Relaxed crystal structures

BaCa2F6 (I4/mmm), relaxed in r2SCAN:
{"group": "I4/mmm", "cell": {"a": 3.984, "c": 17.439}, "sites": [["Ba", "2a", 0, 0, 0], ["Ca", "4e", 0, 0, 0.3261], ["F", "8g", 0, 0.5, 0.0968], ["F", "4d", 0, 0.5, 0.25]]}

KBaF3 (R3c), relaxed in r2SCAN:
{"group": "R3c", "cell": {"a": 6.688, "c": 16.896}, "sites": [["Ba", "6a", 0, 0, 0], ["K", "6a", 0, 0, 0.2802], ["F", "18b", 0.0546, 0.3773, 0.0603]]}

KBaYF6 (F-43m), relaxed in r2SCAN:
{"group": "F-43m", "cell": {"a": 9.438}, "sites": [["Y", "4a", 0, 0, 0], ["Ba", "4b", 0.5, 0.5, 0.5], ["K", "4c", 0.25, 0.25, 0.25], ["F", "24f", 0.2299, 0, 0]]}

BaSc2F8 (Fm-3m), relaxed in r2SCAN:
{"group": "Fm-3m", "cell": {"a": 10.575}, "sites": [["Ba", "4a", 0, 0, 0], ["Sc", "8c", 0.25, 0.25, 0.25], ["F", "32f", 0.1462, 0.1462, 0.1462]]}

BaSc2F8 (Fm-3m), relaxed in LDA:
{"group": "Fm-3m", "cell": {"a": 10.346}, "sites": [["Ba", "4a", 0, 0, 0], ["Sc", "8c", 0.25, 0.25, 0.25], ["F", "32f", 0.1451, 0.1451, 0.1451]]}
